Relaxed structures: LaGaO3/La0.5Y0.5ScO3 on SrTiO3(001)

Each layer is strained to the substrate's lattice, and an alloy is one ordered cell. In a superlattice, the layers' middles were held while the interfaces relaxed.

Bulk La0.5Y0.5ScO3, strained in its (001) plane, started from a⁻a⁻c⁻ tilts (La0.5Y0.5ScO3), relaxed in r2SCAN:
{"group": "Pmma", "cell": {"a": 8.262, "b": 5.524, "c": 5.524}, "sites": [["La", "2e", 0.25, 0, 0.4838], ["O", "2e", 0.25, 0, 0.8976], ["O", "2f", 0.25, 0.5, 0.6318], ["O", "8l", 0.0707, 0.2553, 0.246], ["Sc", "2a", 0, 0, 0], ["Sc", "2d", 0, 0.5, 0.5], ["Y", "2f", 0.25, 0.5, 0.0332]]}

A superlattice of the two layers (13 Ga, 18 La, 72 O, 11 Sc and 6 Y atoms), relaxed in r2SCAN:
120
Lattice="5.524 0 0 0 5.524 0 0 0 47.7724" pbc="T T T"
Ga 2.735 2.758 0.1
Sc 0.026 5.514 0.085
O 3.916 1.228 0.436
O 4.364 3.847 0.494
Y 5.414 2.49 2.034
O 2.106 2.876 2.049
La 2.807 5.293 2.026
O 0.485 0.27 2.091
O 4.436 3.84 3.529
O 3.857 1.108 3.652
Sc 5.507 0 4.114
Sc 2.763 2.765 4.093
O 1.643 4.409 4.543
O 1.073 1.69 4.64
La 2.695 0.249 6.14
O 3.444 2.634 6.142
Y 0.11 3.036 6.148
O 4.997 5.235 6.15
O 1.08 1.686 7.646
O 1.651 4.41 7.742
Sc 0 0 8.191
Sc 2.762 2.762 8.191
O 3.873 1.114 8.64
O 4.444 3.838 8.736
O 0.519 0.286 10.239
Y 5.415 2.487 10.239
O 2.08 2.89 10.239
La 2.821 5.277 10.239
O 4.444 3.838 11.742
O 3.873 1.114 11.838
Sc 0 0 12.287
Sc 2.762 2.762 12.287
O 1.651 4.41 12.736
O 1.08 1.686 12.832
La 2.703 0.247 14.335
O 3.444 2.634 14.335
Y 0.109 3.037 14.335
O 5.005 5.238 14.335
O 1.085 1.687 15.831
O 1.645 4.413 15.934
Sc 5.523 0.01 16.388
Sc 2.757 2.768 16.388
O 3.875 1.129 16.845
O 4.433 3.853 16.947
O 0.515 0.305 18.437
O 2.071 2.899 18.436
La 2.822 5.286 18.447
Y 5.401 2.504 18.452
O 4.443 3.849 19.972
O 3.861 1.127 20.056
Sc 0.01 0.023 20.479
Sc 2.73 2.771 20.482
O 1.682 4.463 20.892
O 1.051 1.727 21.046
O 3.359 2.679 22.53
O 5.07 5.297 22.526
La 2.71 0.22 22.557
Y 0.069 3.043 22.577
O 1.141 1.615 24.083
O 1.528 4.292 24.117
Ga 5.494 0.014 24.438
Ga 2.79 2.776 24.434
O 3.939 1.185 24.782
O 4.315 3.965 24.793
O 0.401 0.068 26.38
La 5.499 2.619 26.395
O 2.372 2.808 26.389
La 2.799 5.371 26.433
O 4.019 1.238 28.065
O 4.281 4.001 28.06
Ga 2.765 2.748 28.343
Ga 0.006 5.517 28.344
O 1.26 1.501 28.641
O 1.513 4.268 28.631
La 2.735 0.114 30.296
O 3.147 2.709 30.29
La 0.031 2.877 30.288
O 5.144 5.467 30.291
O 1.249 1.516 31.947
O 1.513 4.278 31.947
Ga 0 0 32.236
Ga 2.762 2.762 32.236
O 4.011 1.246 32.525
O 4.275 4.008 32.525
O 0.384 0.052 34.178
La 5.494 2.642 34.178
O 2.378 2.814 34.178
La 2.792 5.404 34.178
O 4.011 1.246 35.831
O 4.275 4.008 35.831
Ga 0 0 36.12
Ga 2.762 2.762 36.12
O 1.249 1.516 36.409
O 1.513 4.278 36.409
La 2.732 0.12 38.062
O 3.146 2.71 38.062
La 0.03 2.882 38.062
O 5.14 5.472 38.062
O 1.255 1.515 39.713
O 1.511 4.277 39.714
Ga 0.002 0.003 40.002
Ga 2.764 2.765 40.005
O 4.017 1.253 40.288
O 4.274 4.015 40.289
O 0.391 0.06 41.944
La 5.5 2.648 41.937
O 2.378 2.819 41.946
La 2.796 5.412 41.938
O 4.018 1.261 43.584
O 4.277 4.021 43.571
Ga 5.52 0.006 43.88
Ga 2.779 2.781 43.895
O 1.254 1.53 44.179
O 1.524 4.293 44.179
La 2.732 0.175 45.804
O 3.198 2.705 45.848
La 0.046 2.898 45.819
O 5.126 5.458 45.815
O 1.215 1.631 47.461
O 1.679 4.356 47.497
